Relaxed surfaces of CoP2Gd (P4/nmm)

Miller indices refer to the conventional cell with roughly a = 3.9 Å, c = 8.7 Å. A slab's termination, or an adsorbate's site, needn't be the most stable one. Unless it was free, the lattice is the bulk crystal's, which may come from another functional.

A (001) slab (2 Co, 2 Gd and 4 P atoms, net moment 15 μB), relaxed in RPBE:
8
Lattice="3.881 0 0 0 3.881 0 0 0 22.1962" pbc="T T F"
P 0.97 0.97 7.693
Gd 2.911 2.911 8.564
P 0.97 0.97 9.938
Co 2.911 0.97 11.098
Co 0.97 2.911 11.098
P 2.911 2.911 12.259
Gd 0.97 0.97 13.632
P 2.911 2.911 14.504

A (001) slab with C added as an adsorbate (1 C, 4 Co, 4 Gd and 8 P atoms, net moment 29.9 μB), relaxed in RPBE with the first 10 atoms held:
17
Lattice="3.881 3.881 0 -3.881 3.881 0 0 0 22.1962" pbc="T T F"
P 0.97 0.97 6.443
P 0.97 4.851 6.443
Gd -0.97 2.911 7.314
Gd 2.911 2.911 7.314
P 0.97 0.97 8.688
P 0.97 4.851 8.688
Co -0.97 0.97 9.848
Co -2.911 2.911 9.848
Co 0.97 2.911 9.848
Co -0.97 4.851 9.848
P -0.956 2.911 10.997
P 2.897 2.911 10.997
Gd -2.911 4.818 12.287
Gd 0.97 4.884 12.287
P -0.735 2.911 13.495
P 2.675 2.911 13.495
C 0.97 2.911 13.824

A (001) slab with CH3 added as an adsorbate (1 C, 4 Co, 4 Gd, 3 H and 8 P atoms, net moment 30.3 μB), relaxed in RPBE with the first 10 atoms held:
20
Lattice="3.881 3.881 0 -3.881 3.881 0 0 0 22.1962" pbc="T T F"
P 0.97 0.97 6.443
P 0.97 4.851 6.443
Gd -0.97 2.911 7.314
Gd 2.911 2.911 7.314
P 0.97 0.97 8.688
P 0.97 4.851 8.688
Co -0.97 0.97 9.848
Co -2.911 2.911 9.848
Co 0.97 2.911 9.848
Co -0.97 4.851 9.848
P 2.911 2.911 10.885
P -0.97 2.911 11.044
Gd 0.967 0.967 12.425
Gd 0.97 4.852 12.425
P -0.97 2.911 13.299
P 2.907 2.908 13.534
C 2.929 2.929 15.454
H 1.92 3.13 15.841
H 3.609 3.71 15.821
H -0.615 5.838 15.839
